Relaxed structures from a DFT study of Ag on Co's site at the basal ⟨a⟩ edge dislocation in Co (P63/mmc)

They can include metastable forms and reference structures, such as a clean host or a free molecule. Learned potentials proposed many of the starting structures, and made any amorphous part.

The defect in the dipole's cell (AgCo743, net moment 1233 μB), relaxed in RPBE with the first 504 atoms held:
744
Lattice="39.1538 0 0 0.0682 24.4975 2.1788 0 0 8.7151" pbc="T T T"
Co 9.427 5.296 0.511
Co 12.111 5.293 0.528
Co 4.012 5.225 0.642
Co 6.728 5.303 0.561
Co 14.832 5.261 0.603
Co 38.115 0.956 0.746
Co 1.569 1.085 0.725
Co 4.181 1.202 0.7
Co 14.694 1.227 0.691
Co 6.795 1.272 0.68
Co 9.428 1.291 0.673
Co 12.07 1.279 0.676
Co 25.227 4.828 0.71
Co 27.77 4.785 0.712
Co 30.311 4.782 0.713
Co 32.853 4.818 0.712
Co 22.678 4.904 0.705
Co 35.397 4.888 0.71
Co 20.113 5.01 0.694
Co 37.952 4.985 0.704
Co 1.378 5.101 0.686
Co 17.511 5.135 0.667
Co 35.516 0.841 0.763
Co 5.88 9.446 0.857
Co 10.704 9.447 0.927
Co 8.297 9.457 0.914
Co 13.114 9.45 0.887
Co 8.098 3.301 1.234
Co 10.758 3.294 1.22
Co 2.815 3.167 1.345
Co 16.056 3.208 1.316
Co 5.452 3.277 1.287
Co 13.414 3.287 1.257
Co 31.605 2.765 1.446
Co 34.178 2.823 1.438
Co 36.756 2.914 1.421
Co 0.197 3.033 1.391
Co 18.688 3.068 1.37
Co 26.546 6.84 1.409
Co 29.05 6.818 1.407
Co 31.555 6.834 1.409
Co 24.046 6.899 1.417
Co 34.058 6.886 1.416
Co 21.556 6.989 1.432
Co 36.555 6.968 1.428
Co 39.034 7.077 1.449
Co 31.516 10.929 1.363
Co 33.972 10.98 1.388
Co 36.426 11.074 1.426
Co 36.335 15.195 1.408
Co 19.091 7.109 1.463
Co 2.326 7.209 1.496
Co 16.668 7.256 1.538
Co 38.873 11.199 1.466
Co 2.159 11.333 1.507
Co 16.831 11.371 1.524
Co 38.774 15.333 1.453
Co 2.073 15.455 1.482
Co 4.541 15.55 1.504
Co 7.018 15.61 1.521
Co 9.498 15.634 1.53
Co 11.977 15.621 1.527
Co 14.454 15.571 1.511
Co 4.726 7.351 1.606
Co 4.603 11.448 1.552
Co 7.053 11.51 1.598
Co 9.497 11.519 1.625
Co 11.937 11.513 1.614
Co 14.385 11.471 1.573
Co 7.105 7.394 1.748
Co 14.284 7.38 1.679
Co 9.499 7.357 1.81
Co 11.901 7.366 1.789
Co 8.084 5.301 2.708
Co 10.768 5.293 2.689
Co 13.466 5.29 2.739
Co 2.685 5.163 2.847
Co 16.184 5.202 2.819
Co 5.364 5.279 2.782
Co 24.104 8.946 2.848
Co 26.58 8.887 2.831
Co 29.059 8.865 2.824
Co 31.539 8.88 2.83
Co 34.017 8.931 2.846
Co 33.962 13.03 2.791
Co 36.408 13.135 2.837
Co 36.248 17.255 2.838
Co 36.815 0.895 2.934
Co 0.264 1.021 2.915
Co 2.875 1.147 2.892
Co 5.487 1.244 2.867
Co 16.001 1.18 2.883
Co 8.109 1.286 2.854
Co 10.75 1.288 2.852
Co 13.384 1.26 2.861
Co 26.499 4.802 2.89
Co 29.041 4.779 2.891
Co 31.582 4.795 2.891
Co 34.124 4.849 2.89
Co 23.953 4.862 2.887
Co 36.673 4.933 2.886
Co 0.084 5.042 2.875
Co 21.398 4.954 2.88
Co 18.818 5.07 2.862
Co 21.639 9.041 2.872
Co 36.488 9.019 2.867
Co 38.945 9.135 2.894
Co 19.189 9.169 2.905
Co 2.234 9.27 2.934
Co 38.848 13.268 2.879
Co 2.138 13.397 2.919
Co 38.682 17.392 2.898
Co 2 17.507 2.923
Co 4.494 17.596 2.936
Co 14.507 17.618 2.94
Co 6.996 17.656 2.944
Co 9.501 17.681 2.947
Co 12.005 17.668 2.946
Co 1.774 21.559 2.94
Co 4.356 21.657 2.92
Co 6.929 21.723 2.91
Co 12.077 21.736 2.91
Co 14.652 21.68 2.919
Co 9.502 21.751 2.907
Co 34.22 0.796 2.95
Co 16.754 9.315 2.956
Co 4.665 9.403 2.997
Co 14.325 9.43 3.032
Co 4.591 13.5 2.958
Co 14.402 13.522 2.971
Co 7.047 13.562 2.987
Co 9.499 13.581 2.998
Co 11.949 13.57 2.994
Co 35.703 21.3 3.024
Co 38.328 21.434 2.974
Co 9.501 9.449 3.107
Co 7.091 9.462 3.068
Co 11.908 9.45 3.091
Co 6.774 3.299 3.437
Co 9.428 3.297 3.399
Co 12.088 3.293 3.412
Co 1.503 3.099 3.549
Co 17.375 3.14 3.523
Co 4.133 3.23 3.496
Co 14.736 3.26 3.465
Co 32.892 2.789 3.622
Co 35.466 2.864 3.609
Co 38.051 2.971 3.586
Co 27.798 6.824 3.586
Co 30.302 6.821 3.586
Co 22.799 6.94 3.602
Co 25.295 6.865 3.591
Co 32.807 6.855 3.591
Co 35.308 6.923 3.6
Co 20.319 7.046 3.622
Co 37.798 7.02 3.615
Co 1.109 7.141 3.646
Co 32.744 10.949 3.552
Co 35.2 11.022 3.585
Co 37.65 11.134 3.625
Co 35.12 15.127 3.555
Co 37.553 15.265 3.612
Co 0.845 15.397 3.647
Co 3.142 19.59 3.646
Co 5.689 19.667 3.643
Co 8.231 19.712 3.642
Co 10.772 19.718 3.642
Co 13.314 19.685 3.644
Co 36.955 23.383 3.635
Co 0.411 23.512 3.613
Co 3.012 23.633 3.595
Co 5.606 23.722 3.579
Co 13.402 23.739 3.573
Co 15.998 23.662 3.589
Co 8.2 23.768 3.565
Co 10.802 23.773 3.561
Co 17.873 7.18 3.671
Co 3.531 7.281 3.721
Co 0.939 11.266 3.665
Co 18.051 11.304 3.68
Co 3.38 11.396 3.708
Co 15.61 11.429 3.727
Co 3.305 15.506 3.672
Co 15.69 15.533 3.68
Co 5.779 15.585 3.692
Co 8.258 15.627 3.706
Co 10.738 15.632 3.709
Co 13.216 15.601 3.699
Co 37.147 19.369 3.677
Co 0.583 19.487 3.654
Co 34.343 23.275 3.661
Co 15.473 7.331 3.782
Co 5.828 11.487 3.755
Co 8.277 11.519 3.794
Co 10.717 11.517 3.803
Co 13.16 11.499 3.775
Co 5.916 7.396 3.861
Co 13.095 7.382 3.925
Co 8.299 7.373 3.97
Co 10.701 7.354 3.988
Co 6.728 5.302 4.919
Co 9.427 5.296 4.868
Co 12.111 5.294 4.886
Co 14.694 1.227 5.049
Co 6.795 1.272 5.037
Co 9.428 1.291 5.031
Co 12.07 1.279 5.034
Co 1.378 5.101 5.043
Co 17.511 5.135 5.024
Co 4.011 5.226 4.999
Co 14.831 5.261 4.96
Co 25.342 8.911 5.017
Co 27.82 8.871 5.004
Co 30.299 8.868 5.004
Co 32.779 8.901 5.016
Co 22.87 8.989 5.038
Co 35.254 8.971 5.035
Co 35.186 13.076 4.993
Co 37.628 13.2 5.037
Co 35.048 17.182 4.961
Co 35.516 0.841 5.121
Co 38.115 0.956 5.104
Co 1.569 1.085 5.083
Co 4.181 1.202 5.058
Co 25.227 4.828 5.067
Co 27.77 4.785 5.07
Co 30.311 4.782 5.07
Co 32.853 4.818 5.07
Co 22.678 4.904 5.063
Co 35.397 4.888 5.068
Co 20.113 5.01 5.052
Co 37.952 4.985 5.061
Co 20.412 9.102 5.065
Co 37.719 9.074 5.058
Co 1.014 9.201 5.09
Co 17.97 9.241 5.106
Co 3.45 9.34 5.14
Co 0.915 13.334 5.078
Co 3.363 13.453 5.117
Co 15.628 13.481 5.131
Co 37.459 17.326 5.054
Co 0.76 17.452 5.092
Co 3.245 17.555 5.109
Co 5.744 17.63 5.119
Co 13.257 17.647 5.123
Co 8.248 17.673 5.125
Co 10.753 17.679 5.126
Co 0.477 21.499 5.134
Co 3.067 21.612 5.108
Co 5.642 21.695 5.093
Co 8.215 21.742 5.087
Co 10.789 21.749 5.087
Co 13.364 21.713 5.092
Co 5.88 9.446 5.214
Co 15.539 9.382 5.171
Co 13.114 9.45 5.245
Co 5.819 13.536 5.153
Co 8.274 13.576 5.174
Co 10.724 13.579 5.176
Co 13.175 13.552 5.164
Co 37.018 21.367 5.176
Co 10.704 9.447 5.285
Co 8.297 9.457 5.272
Co 5.452 3.278 5.645
Co 8.099 3.301 5.591
Co 10.759 3.294 5.577
Co 13.414 3.287 5.615
Co 0.197 3.033 5.748
Co 18.688 3.068 5.727
Co 2.815 3.167 5.703
Co 16.056 3.208 5.674
Co 31.516 10.929 5.72
Co 33.972 10.98 5.746
Co 6.902 23.75 5.75
Co 9.5 23.775 5.739
Co 12.103 23.761 5.744
Co 31.605 2.765 5.803
Co 34.178 2.823 5.795
Co 36.756 2.914 5.778
Co 26.546 6.84 5.767
Co 29.05 6.818 5.765
Co 31.555 6.834 5.767
Co 24.046 6.899 5.774
Co 34.058 6.886 5.774
Co 21.556 6.989 5.789
Co 36.555 6.968 5.786
Co 19.091 7.109 5.82
Co 39.034 7.077 5.806
Co 36.426 11.074 5.784
Co 38.873 11.199 5.823
Co 36.335 15.195 5.766
Co 38.774 15.333 5.81
Co 2.073 15.455 5.839
Co 38.447 19.429 5.842
Co 1.865 19.542 5.828
Co 4.416 19.633 5.823
Co 6.96 19.694 5.821
Co 9.501 19.72 5.82
Co 12.043 19.706 5.822
Co 14.587 19.655 5.824
Co 35.649 23.324 5.827
Co 38.261 23.447 5.803
Co 1.712 23.575 5.783
Co 4.309 23.683 5.766
Co 14.7 23.706 5.76
Co 2.326 7.209 5.854
Co 16.668 7.256 5.895
Co 2.159 11.333 5.865
Co 4.603 11.448 5.91
Co 16.831 11.371 5.882
Co 14.385 11.471 5.93
Co 4.541 15.55 5.861
Co 7.018 15.61 5.879
Co 9.498 15.634 5.888
Co 11.977 15.621 5.884
Co 14.454 15.571 5.869
Co 35.831 19.305 5.878
Co 4.726 7.352 5.964
Co 14.284 7.38 6.036
Co 7.053 11.51 5.956
Co 9.497 11.519 5.982
Co 11.937 11.513 5.972
Co 7.105 7.393 6.106
Co 11.901 7.366 6.147
Co 9.498 7.357 6.167
Co 10.768 5.293 7.047
Co 5.364 5.28 7.14
Co 8.084 5.301 7.065
Co 13.467 5.29 7.097
Co 33.962 13.03 7.148
Co 2.875 1.147 7.249
Co 5.487 1.244 7.225
Co 16.001 1.18 7.24
Co 8.109 1.286 7.211
Co 10.75 1.288 7.21
Co 13.385 1.26 7.218
Co 26.499 4.802 7.247
Co 29.041 4.779 7.249
Co 31.582 4.795 7.249
Co 34.124 4.849 7.248
Co 23.953 4.862 7.244
Co 36.673 4.933 7.244
Co 0.084 5.042 7.233
Co 21.398 4.954 7.237
Co 18.818 5.07 7.22
Co 2.685 5.163 7.205
Co 16.184 5.202 7.176
Co 24.104 8.946 7.205
Co 26.58 8.887 7.188
Co 29.059 8.865 7.181
Co 31.539 8.88 7.188
Co 34.017 8.931 7.204
Co 21.639 9.041 7.229
Co 36.488 9.019 7.225
Co 36.408 13.135 7.194
Co 38.848 13.268 7.237
Co 36.248 17.255 7.195
Co 34.22 0.796 7.308
Co 36.815 0.895 7.292
Co 0.264 1.021 7.273
Co 38.945 9.135 7.252
Co 19.189 9.169 7.262
Co 2.234 9.27 7.291
Co 16.754 9.314 7.314
Co 2.138 13.397 7.276
Co 4.591 13.5 7.315
Co 14.402 13.522 7.328
Co 7.047 13.562 7.345
Co 38.682 17.392 7.256
Co 2 17.507 7.28
Co 4.494 17.596 7.293
Co 14.507 17.618 7.297
Co 6.996 17.656 7.302
Co 9.501 17.681 7.305
Co 12.005 17.668 7.304
Co 38.328 21.434 7.332
Co 1.774 21.558 7.298
Co 4.356 21.658 7.278
Co 6.929 21.723 7.268
Co 12.077 21.736 7.267
Co 14.652 21.68 7.276
Co 9.502 21.751 7.265
Co 4.665 9.403 7.354
Co 14.325 9.43 7.389
Co 7.091 9.461 7.426
Co 11.908 9.45 7.449
Co 9.499 13.581 7.356
Co 11.949 13.57 7.351
Co 35.703 21.3 7.382
Co 9.501 9.449 7.464
Co 6.773 3.299 7.794
Co 9.428 3.296 7.756
Co 12.088 3.293 7.769
Co 14.736 3.26 7.823
Co 38.051 2.971 7.944
Co 1.503 3.099 7.906
Co 17.375 3.14 7.881
Co 4.133 3.23 7.853
Co 27.798 6.824 7.944
Co 30.302 6.821 7.944
Co 25.295 6.865 7.948
Co 32.807 6.855 7.948
Co 32.744 10.949 7.909
Co 35.2 11.022 7.943
Co 35.12 15.127 7.912
Co 5.605 23.722 7.937
Co 13.402 23.739 7.93
Co 15.998 23.662 7.947
Co 8.2 23.768 7.922
Co 10.802 23.773 7.919
Co 32.892 2.789 7.979
Co 35.466 2.864 7.967
Co 22.799 6.94 7.959
Co 35.308 6.923 7.958
Co 20.319 7.046 7.98
Co 37.798 7.02 7.973
Co 1.109 7.141 8.003
Co 17.873 7.18 8.028
Co 37.65 11.134 7.982
Co 0.939 11.266 8.022
Co 18.051 11.304 8.037
Co 37.553 15.265 7.969
Co 0.845 15.397 8.005
Co 3.305 15.506 8.03
Co 15.69 15.532 8.037
Co 5.779 15.585 8.049
Co 37.147 19.368 8.035
Co 0.583 19.487 8.012
Co 3.142 19.59 8.003
Co 5.689 19.667 8
Co 8.231 19.712 7.999
Co 10.772 19.718 8
Co 13.314 19.685 8.001
Co 34.343 23.275 8.018
Co 36.955 23.383 7.993
Co 0.411 23.512 7.971
Co 3.012 23.633 7.953
Co 3.531 7.281 8.078
Co 15.473 7.33 8.139
Co 3.38 11.396 8.066
Co 15.61 11.429 8.085
Co 5.828 11.487 8.112
Co 13.16 11.5 8.132
Co 8.258 15.627 8.063
Co 10.738 15.632 8.067
Co 13.216 15.601 8.056
Co 5.916 7.397 8.218
Co 8.276 11.519 8.152
Co 10.717 11.517 8.16
Co 8.298 7.372 8.327
Co 10.701 7.354 8.346
Co 13.095 7.382 8.282
Co 35.186 13.076 9.35
Co 35.048 17.182 9.318
Co 25.342 8.911 9.374
Co 27.82 8.871 9.362
Co 30.299 8.868 9.361
Co 32.779 8.901 9.373
Co 22.87 8.989 9.395
Co 35.254 8.971 9.392
Co 20.412 9.102 9.423
Co 37.719 9.074 9.416
Co 1.014 9.201 9.448
Co 37.628 13.2 9.395
Co 0.915 13.334 9.435
Co 37.459 17.326 9.411
Co 0.76 17.452 9.449
Co 5.642 21.695 9.45
Co 8.215 21.742 9.444
Co 10.789 21.749 9.444
Co 13.364 21.713 9.449
Co 17.97 9.241 9.464
Co 3.45 9.34 9.498
Co 15.539 9.382 9.529
Co 3.363 13.453 9.475
Co 5.819 13.536 9.511
Co 15.628 13.481 9.489
Co 8.274 13.576 9.531
Co 10.724 13.579 9.534
Co 13.175 13.551 9.521
Co 3.245 17.555 9.466
Co 5.744 17.63 9.477
Co 13.257 17.647 9.48
Co 8.248 17.673 9.482
Co 10.753 17.679 9.484
Co 37.018 21.367 9.533
Co 0.477 21.499 9.492
Co 3.066 21.612 9.465
Co 1.712 23.575 10.14
Co 4.309 23.683 10.124
Co 6.902 23.75 10.108
Co 14.7 23.706 10.117
Co 9.5 23.776 10.097
Co 12.103 23.761 10.102
Co 35.831 19.305 10.236
Co 38.447 19.429 10.2
Co 1.865 19.542 10.185
Co 4.416 19.632 10.18
Co 6.96 19.694 10.178
Co 9.501 19.72 10.178
Co 12.043 19.706 10.179
Co 14.587 19.655 10.181
Co 35.649 23.324 10.184
Co 38.261 23.447 10.16
Co 19.922 0.99 0.742
Co 17.307 1.122 0.717
Co 27.729 0.743 0.795
Co 30.332 0.733 0.792
Co 25.128 0.776 0.78
Co 32.927 0.764 0.779
Co 22.53 0.871 0.763
Co 24.241 15.04 1.34
Co 33.905 15.072 1.34
Co 23.881 2.838 1.432
Co 26.456 2.774 1.444
Co 29.034 2.752 1.447
Co 21.294 2.941 1.408
Co 26.616 10.932 1.365
Co 29.067 10.915 1.357
Co 24.16 10.99 1.391
Co 21.709 11.095 1.434
Co 21.818 15.225 1.413
Co 19.269 11.233 1.478
Co 19.376 15.364 1.459
Co 16.923 15.484 1.488
Co 29.082 17.139 2.549
Co 26.68 17.106 2.594
Co 31.479 17.11 2.59
Co 29.07 12.978 2.729
Co 31.513 12.981 2.748
Co 24.271 17.022 2.735
Co 33.857 17.119 2.713
Co 24.178 13.03 2.797
Co 26.628 12.976 2.751
Co 21.731 13.152 2.837
Co 21.902 17.287 2.845
Co 21.225 0.925 2.929
Co 18.614 1.057 2.908
Co 19.295 13.3 2.886
Co 16.853 13.429 2.931
Co 19.468 17.422 2.899
Co 16.997 17.534 2.924
Co 17.228 21.59 2.933
Co 26.426 0.749 2.969
Co 29.032 0.73 2.974
Co 31.631 0.742 2.965
Co 23.831 0.814 2.951
Co 22.457 21.313 3.024
Co 19.825 21.469 2.965
Co 27.783 21.217 3.132
Co 30.431 21.205 3.121
Co 33.072 21.209 3.077
Co 25.115 21.28 3.149
Co 27.872 15.045 3.434
Co 30.279 15.042 3.436
Co 27.843 10.919 3.538
Co 30.291 10.919 3.537
Co 25.461 15.036 3.493
Co 32.692 15.04 3.484
Co 25.169 2.802 3.618
Co 27.745 2.757 3.624
Co 30.321 2.755 3.626
Co 22.59 2.884 3.6
Co 19.994 3.002 3.569
Co 22.932 11.037 3.591
Co 25.389 10.956 3.555
Co 20.487 11.161 3.635
Co 23.016 15.123 3.568
Co 20.594 15.294 3.616
Co 15.857 19.616 3.646
Co 21.21 23.412 3.626
Co 18.597 23.548 3.605
Co 18.15 15.427 3.654
Co 34.498 19.244 3.731
Co 20.986 19.397 3.667
Co 18.408 19.518 3.652
Co 26.468 23.234 3.676
Co 29.106 23.221 3.684
Co 31.735 23.223 3.679
Co 23.822 23.293 3.656
Co 23.629 19.235 3.798
Co 31.79 19.194 3.811
Co 26.507 19.212 3.879
Co 29.131 19.201 3.854
Co 27.883 17.127 4.737
Co 30.284 17.13 4.739
Co 25.482 17.132 4.808
Co 32.669 17.097 4.822
Co 27.851 12.978 4.913
Co 30.29 12.978 4.913
Co 32.737 12.998 4.947
Co 25.402 13.001 4.954
Co 22.955 13.088 5.001
Co 20.515 13.227 5.041
Co 23.096 17.176 4.981
Co 30.333 0.731 5.148
Co 25.128 0.778 5.138
Co 32.927 0.765 5.136
Co 22.526 0.866 5.118
Co 19.919 0.991 5.096
Co 17.307 1.123 5.074
Co 18.075 13.367 5.087
Co 20.69 17.354 5.058
Co 18.236 17.481 5.093
Co 15.753 17.579 5.112
Co 18.521 21.533 5.124
Co 15.937 21.64 5.103
Co 27.731 0.735 5.152
Co 34.389 21.244 5.228
Co 21.129 21.398 5.162
Co 26.444 21.217 5.317
Co 29.105 21.209 5.306
Co 31.755 21.199 5.281
Co 23.77 21.263 5.253
Co 26.666 15.038 5.627
Co 29.074 15.048 5.61
Co 31.483 15.035 5.634
Co 26.616 10.931 5.72
Co 29.066 10.917 5.715
Co 24.161 10.99 5.748
Co 24.245 15.09 5.701
Co 33.905 15.071 5.698
Co 23.881 2.837 5.789
Co 26.457 2.773 5.801
Co 29.033 2.751 5.804
Co 21.294 2.94 5.765
Co 21.709 11.097 5.792
Co 19.268 11.233 5.836
Co 21.808 15.211 5.776
Co 19.374 15.362 5.816
Co 16.922 15.483 5.846
Co 19.692 19.46 5.834
Co 17.13 19.57 5.826
Co 25.141 23.25 5.848
Co 22.515 23.355 5.816
Co 19.9 23.481 5.793
Co 17.295 23.61 5.776
Co 22.287 19.325 5.865
Co 27.783 23.223 5.857
Co 30.422 23.214 5.861
Co 33.042 23.242 5.851
Co 25.038 19.23 5.955
Co 27.787 19.199 6.019
Co 30.446 19.199 6.018
Co 33.143 19.203 5.95
Co 26.683 17.107 6.927
Co 29.081 17.145 6.909
Co 31.48 17.111 6.946
Co 26.635 12.978 7.105
Co 29.072 12.979 7.088
Co 31.513 12.981 7.106
Co 33.857 17.119 7.072
Co 24.309 17.159 7.077
Co 24.173 13.033 7.151
Co 21.733 13.158 7.2
Co 19.296 13.3 7.243
Co 21.905 17.276 7.203
Co 26.429 0.75 7.322
Co 29.035 0.734 7.33
Co 31.631 0.744 7.322
Co 23.827 0.813 7.305
Co 21.224 0.929 7.287
Co 18.614 1.058 7.265
Co 16.853 13.429 7.289
Co 19.47 17.422 7.258
Co 16.997 17.533 7.282
Co 19.815 21.473 7.319
Co 17.226 21.59 7.29
Co 33.073 21.209 7.434
Co 22.42 21.346 7.363
Co 25.107 21.206 7.469
Co 27.795 21.216 7.477
Co 30.436 21.206 7.476
Co 25.459 15.017 7.822
Co 30.28 15.042 7.793
Co 32.692 15.041 7.842
Co 27.872 15.05 7.796
Co 19.994 3.003 7.928
Co 27.842 10.919 7.894
Co 30.291 10.919 7.894
Co 22.934 11.037 7.947
Co 25.388 10.954 7.909
Co 23.033 15.153 7.917
Co 25.169 2.799 7.975
Co 27.745 2.758 7.982
Co 30.321 2.756 7.984
Co 22.59 2.885 7.958
Co 20.489 11.163 7.993
Co 20.597 15.292 7.976
Co 18.151 15.427 8.011
Co 23.545 19.283 8.014
Co 20.967 19.398 8.023
Co 18.405 19.518 8.009
Co 15.856 19.616 8.004
Co 26.461 23.229 8.026
Co 29.105 23.218 8.041
Co 31.735 23.224 8.037
Co 23.824 23.294 8.003
Co 21.202 23.421 7.986
Co 18.595 23.55 7.963
Co 26.504 19.203 8.116
Co 34.498 19.244 8.088
Co 29.126 19.207 8.207
Co 31.79 19.196 8.167
Co 30.28 17.128 9.095
Co 27.874 17.157 9.097
Co 25.505 16.967 9.156
Co 32.667 17.098 9.179
Co 25.407 12.992 9.305
Co 27.854 12.972 9.268
Co 30.292 12.978 9.271
Co 32.737 12.998 9.304
Co 22.949 13.083 9.35
Co 23.119 17.207 9.323
Co 20.514 13.231 9.401
Co 18.075 13.368 9.445
Co 20.694 17.352 9.413
Co 18.238 17.482 9.45
Co 15.753 17.579 9.469
Co 21.116 21.408 9.521
Co 18.519 21.533 9.483
Co 15.937 21.64 9.46
Co 31.755 21.201 9.638
Co 34.389 21.244 9.585
Co 23.715 21.335 9.56
Co 26.498 21.274 9.627
Co 29.119 21.216 9.664
Co 26.675 15.018 9.997
Co 31.484 15.035 9.992
Co 29.075 15.05 9.963
Co 17.294 23.61 10.134
Co 22.248 19.332 10.207
Co 19.688 19.46 10.196
Co 17.129 19.57 10.185
Co 27.793 23.23 10.222
Co 30.425 23.22 10.22
Co 33.042 23.243 10.208
Co 25.141 23.256 10.197
Co 22.507 23.355 10.182
Co 19.896 23.485 10.153
Ag 25.034 19.206 10.293
Co 33.146 19.204 10.307
Co 27.838 19.216 10.388
Co 30.452 19.198 10.374
